Relaxed structures: Pm-3m YMg(111) on Fm-3m LaH2(111)

4 cells of YMg(111) on 7 of LaH2(111), with [01-1] along [2-31]; the film is strained by −1.7% and −1.7% in the plane and +0.6% along its normal. The learned potential PET-MAD placed the film on the substrate, for up to three pairs of terminations. DFT then relaxed up to 6 Å on each side of the interface, with the rest of the substrate held and the rest of the film rigid, and the same atoms of each slab alone.

The interface (56 H, 28 La, 24 Mg and 24 Y atoms), relaxed in r2SCAN+rVV10:
132
Lattice="-1.9978 10.3811 0 -7.9914 -6.9207 0 0 0 38.4" pbc="T T F"
H -7.995 -4.614 6.764
H -5.997 -1.154 6.764
H -2.001 -1.154 6.764
H -7.995 2.306 6.764
H -3.999 2.307 6.764
H -5.997 5.767 6.764
H -2.001 5.767 6.764
La -5.995 -3.463 7.657
La -7.993 -0.002 7.657
La -3.997 -0.002 7.657
La -5.995 3.458 7.657
La -1.999 3.458 7.657
La -3.997 6.918 7.657
La -1.999 10.379 7.657
H -8.001 -2.311 8.377
H -4.005 -2.311 8.377
H -6.003 1.149 8.377
H -2.007 1.149 8.377
H -8.001 4.609 8.377
H -4.005 4.609 8.377
H -2.007 8.07 8.377
H -5.994 -3.458 9.998
H -7.992 0.002 9.998
H -3.996 0.002 9.998
H -0.001 0.002 9.998
H -5.994 3.462 9.998
H -1.998 3.462 9.998
H -3.996 6.923 9.998
La -7.989 -2.307 10.848
La -3.994 -2.308 10.848
La -5.991 1.153 10.848
La -1.996 1.153 10.848
La -7.989 4.613 10.848
La -3.994 4.613 10.848
La -1.996 8.074 10.848
H -7.991 -4.614 11.666
H -5.994 -1.153 11.666
H -1.998 -1.153 11.666
H -7.991 2.307 11.666
H -3.996 2.307 11.666
H -5.994 5.767 11.666
H -1.998 5.767 11.666
H -7.991 -2.307 13.297
H -3.996 -2.307 13.297
H -5.994 1.153 13.297
H -1.998 1.154 13.297
H -7.991 4.614 13.297
H -3.996 4.614 13.297
H -1.998 8.074 13.297
La -7.974 -4.638 14.14
La -5.99 -1.152 14.089
La -1.987 -1.131 14.147
La -8.005 2.304 14.139
La -3.999 2.309 14.081
La -5.983 5.771 14.084
La -1.993 5.764 14.082
H -5.983 -3.458 14.913
H -7.997 -0.01 14.92
H -4.003 0.011 14.917
H -1.991 3.44 14.881
H -6.016 3.474 14.901
H -3.974 6.939 14.907
H -9.986 3.457 15.067
H -5.985 -1.145 16.525
H -3.985 2.36 16.503
H -5.949 5.731 16.505
H -2.047 5.758 16.507
H -7.912 -4.672 16.61
H -1.968 -1.06 16.622
H -8.066 2.281 16.621
La -5.856 -3.428 17.312
La -8.029 -0.121 17.324
La -4.072 0.106 17.31
La -5.981 3.432 17.311
La -1.975 3.478 17.28
La -4.032 6.941 17.318
La -9.978 3.468 17.667
H -7.903 -2.464 18.007
H -3.985 4.618 17.986
H -3.899 -2.113 18.124
H -6.175 1.147 18.125
H -7.853 4.673 18.312
H -2.011 7.944 18.33
H -2.092 1.244 18.357
Mg -7.738 -3.438 19.824
Mg -2.888 -1.36 19.854
Mg -7.259 1.638 19.863
Mg -3.962 4.636 19.955
Y -7.366 4.639 20.503
Y -2.297 7.572 20.529
Y -2.181 1.769 20.551
Y -5.902 -1.076 20.946
Mg -5.096 2.086 21.78
Mg -5.613 6.969 21.807
Mg -1.056 5.023 21.894
Mg -9.937 3.479 21.979
Y -6.818 -3.879 22.988
Y -3.083 -0.489 22.996
Y -7.864 1.085 23.014
Y -3.925 4.668 23.13
Mg -6.947 4.063 23.947
Mg -2.938 7.609 23.935
Mg -1.862 2.363 23.957
Mg -5.929 -1.102 24.213
Y -8.912 -1.664 25.178
Y -4.916 1.796 25.178
Y -9.911 3.526 25.178
Y -5.915 6.987 25.178
Mg -6.914 -3.971 26.282
Mg -2.919 -0.511 26.282
Mg -7.913 1.219 26.282
Mg -3.917 4.68 26.282
Y -5.916 -1.092 27.352
Y -1.921 2.369 27.352
Y -6.915 4.099 27.352
Y -2.92 7.559 27.352
Mg -8.913 -1.665 28.473
Mg -4.917 1.795 28.473
Mg -9.912 3.525 28.473
Mg -5.916 6.986 28.473
Y -6.913 -3.972 29.618
Y -2.917 -0.512 29.618
Y -7.912 1.218 29.618
Y -3.916 4.679 29.618
Mg -5.914 -1.087 30.632
Mg -1.919 2.374 30.632
Mg -6.913 4.104 30.632
Mg -2.917 7.564 30.632
Y -8.911 -1.669 31.669
Y -4.915 1.792 31.669
Y -9.91 3.522 31.669
Y -5.914 6.982 31.669

The strained slab of Pm-3m YMg(111) alone (24 Mg and 24 Y atoms), relaxed in r2SCAN+rVV10:
48
Lattice="-1.9978 10.3811 0 -7.9914 -6.9207 0 0 0 25.6" pbc="T T F"
Mg -6.936 -3.952 6.888
Mg -2.931 -0.494 6.892
Mg -7.922 1.239 6.891
Mg -3.938 4.698 6.89
Y -5.929 -1.072 7.98
Y -1.937 2.393 7.982
Y -6.934 4.127 7.982
Y -2.93 7.581 7.978
Mg -7.93 -6.832 8.747
Mg -3.927 -3.37 8.749
Mg -8.925 -1.642 8.749
Mg -4.934 1.82 8.741
Y -6.927 -3.949 9.996
Y -2.935 -0.485 9.996
Y -7.927 1.243 9.995
Y -3.931 4.7 9.996
Mg -2.934 7.585 11.15
Mg -5.931 -1.067 11.152
Mg -1.933 2.394 11.153
Mg -6.928 4.124 11.153
Y -7.928 -6.835 12.19
Y -3.932 -3.375 12.19
Y -8.927 -1.645 12.19
Y -4.931 1.815 12.19
Mg -6.929 -3.952 13.294
Mg -2.933 -0.491 13.294
Mg -7.928 1.239 13.294
Mg -3.932 4.699 13.294
Y -5.931 -1.072 14.365
Y -1.935 2.388 14.365
Y -6.93 4.118 14.365
Y -2.935 7.579 14.365
Mg -7.928 -6.837 15.485
Mg -3.933 -3.376 15.485
Mg -8.927 -1.646 15.485
Mg -4.932 1.815 15.485
Y -6.928 -3.953 16.63
Y -2.932 -0.493 16.63
Y -7.927 1.238 16.63
Y -3.931 4.698 16.63
Mg -5.929 -1.067 17.644
Mg -1.933 2.393 17.644
Mg -6.928 4.123 17.644
Mg -2.932 7.584 17.644
Y -7.927 -6.84 18.681
Y -3.931 -3.379 18.681
Y -8.926 -1.649 18.681
Y -4.93 1.811 18.681

The interface (56 H, 28 La, 24 Mg and 24 Y atoms), relaxed in r2SCAN+rVV10:
132
Lattice="-1.9978 10.3811 0 -7.9914 -6.9207 0 0 0 38.4" pbc="T T F"
H -7.995 -4.614 6.739
H -5.997 -1.154 6.739
H -2.001 -1.154 6.739
H -7.995 2.306 6.739
H -3.999 2.307 6.739
H -5.997 5.767 6.739
H -2.001 5.767 6.739
La -5.995 -3.463 7.632
La -7.993 -0.002 7.632
La -3.997 -0.002 7.632
La -5.995 3.458 7.632
La -1.999 3.458 7.632
La -3.997 6.918 7.632
La -1.999 10.379 7.632
H -8.001 -2.311 8.351
H -4.005 -2.311 8.351
H -6.003 1.149 8.351
H -2.007 1.149 8.351
H -8.001 4.609 8.351
H -4.005 4.609 8.351
H -2.007 8.07 8.351
H -5.994 -3.458 9.973
H -7.992 0.002 9.973
H -3.996 0.002 9.973
H -0.001 0.002 9.973
H -5.994 3.462 9.973
H -1.998 3.462 9.973
H -3.996 6.923 9.973
La -7.989 -2.307 10.822
La -3.994 -2.308 10.822
La -5.991 1.153 10.822
La -1.996 1.153 10.822
La -7.989 4.613 10.822
La -3.994 4.613 10.822
La -1.996 8.074 10.822
H -7.991 -4.614 11.64
H -5.994 -1.153 11.64
H -1.998 -1.153 11.64
H -7.991 2.307 11.64
H -3.996 2.307 11.64
H -5.994 5.767 11.64
H -1.998 5.767 11.64
H -7.991 -2.307 13.272
H -3.996 -2.307 13.272
H -5.994 1.153 13.272
H -1.998 1.154 13.272
H -7.991 4.614 13.272
H -3.996 4.614 13.272
H -1.998 8.074 13.272
La -7.99 -4.617 14.028
La -6.009 -1.152 14.095
La -2.005 -1.157 14.096
La -7.976 2.317 14.1
La -3.988 2.28 14.098
La -5.985 5.753 14.1
La -1.992 5.774 14.099
H -6.002 -3.451 14.816
H -2.005 3.442 14.817
H -9.973 3.459 14.823
H -3.998 6.918 14.888
H -7.991 0.023 14.969
H -4.018 -0.02 14.972
H -5.97 3.44 14.971
H -7.99 -4.628 16.418
H -1.941 -1.132 16.54
H -1.993 5.688 16.536
H -6.05 5.789 16.54
H -6.115 -1.061 16.558
H -4.017 2.136 16.559
H -7.835 2.355 16.559
La -6.149 -3.378 17.175
La -1.994 3.277 17.174
La -9.829 3.535 17.178
La -3.994 6.907 17.314
La -3.997 -0.186 17.472
La -8.146 0.075 17.465
La -5.836 3.536 17.474
H -5.996 1.14 18.004
H -4.122 -2.623 18.143
H -3.666 4.644 18.142
H -2.204 8.325 18.147
H -8.511 -2.161 18.391
H -1.868 0.616 18.387
H -7.608 4.97 18.375
Y -4.674 -3.961 19.917
Y -1.077 -0.913 19.925
Y -2.25 4.825 19.929
Y -5.992 1.139 20.179
Mg -7.05 -1.812 20.616
Mg -2.929 1.685 20.623
Mg -8.012 3.5 20.64
Mg -4.004 6.901 21.297
Y -7.994 -4.63 21.979
Y -4.074 -1.085 22.006
Y -8.882 0.565 22.008
Y -5.037 3.912 22.018
Mg -4.938 -4.054 23.126
Mg -1.026 -0.655 23.13
Mg -2.037 4.639 23.139
Mg -6.002 1.128 23.316
Y -7.011 -1.789 24.096
Y -2.977 1.707 24.091
Y -8.012 3.456 24.1
Y -4.001 6.894 24.314
Mg -8 -4.65 25.317
Mg -4.004 -1.189 25.317
Mg -8.998 0.541 25.317
Mg -5.003 4.001 25.317
Y -5.003 -4.073 26.421
Y -1.007 -0.613 26.421
Y -6.002 1.118 26.421
Y -2.006 4.578 26.421
Mg -6.998 -1.766 27.439
Mg -3.002 1.694 27.439
Mg -7.997 3.425 27.439
Mg -4.001 6.885 27.439
Y -8.001 -4.651 28.618
Y -4.005 -1.191 28.618
Y -9 0.54 28.618
Y -5.004 4 28.618
Mg -5.004 -4.075 29.844
Mg -1.008 -0.615 29.844
Mg -6.003 1.115 29.844
Mg -2.007 4.576 29.844
Y -7.004 -1.77 30.638
Y -3.009 1.69 30.638
Y -8.003 3.42 30.638
Y -4.007 6.88 30.638
Mg -8.004 -4.654 31.685
Mg -4.008 -1.193 31.685
Mg -9.003 0.537 31.685
Mg -5.007 3.997 31.685

The strained slab of Pm-3m YMg(111) alone (24 Mg and 24 Y atoms), relaxed in r2SCAN+rVV10:
48
Lattice="-1.9978 10.3811 0 -7.9914 -6.9207 0 0 0 25.6" pbc="T T F"
Y -5.033 -4.055 6.889
Y -1.001 -0.57 6.891
Y -5.995 1.117 6.887
Y -1.976 4.578 6.889
Mg -3.009 1.704 7.941
Mg -7.995 3.425 7.938
Mg -4.006 6.889 7.917
Mg -7 -1.758 7.953
Y -8.001 -4.646 8.983
Y -4.003 -1.178 8.982
Y -8.999 0.55 8.982
Y -5.005 4.005 8.982
Mg -5.003 -4.061 10.121
Mg -1.008 -0.603 10.123
Mg -6.003 1.128 10.123
Mg -2.006 4.589 10.121
Y -7.005 -1.765 11.225
Y -3.009 1.696 11.221
Y -8.005 3.427 11.22
Y -4.009 6.886 11.216
Mg -8.007 -4.651 12.324
Mg -4.011 -1.19 12.324
Mg -9.006 0.54 12.324
Mg -5.01 4.001 12.324
Y -5.01 -4.074 13.428
Y -1.014 -0.613 13.428
Y -6.009 1.117 13.428
Y -2.013 4.577 13.428
Mg -7.005 -1.767 14.446
Mg -3.01 1.694 14.446
Mg -8.004 3.424 14.446
Mg -4.009 6.884 14.446
Y -8.009 -4.652 15.625
Y -4.013 -1.191 15.625
Y -9.008 0.539 15.625
Y -5.012 3.999 15.625
Mg -5.012 -4.076 16.851
Mg -1.016 -0.616 16.851
Mg -6.011 1.114 16.851
Mg -2.015 4.575 16.851
Y -7.012 -1.771 17.645
Y -3.016 1.689 17.645
Y -8.011 3.419 17.645
Y -4.015 6.88 17.645
Mg -8.011 -4.654 18.692
Mg -4.016 -1.194 18.692
Mg -9.01 0.536 18.692
Mg -5.014 3.996 18.692
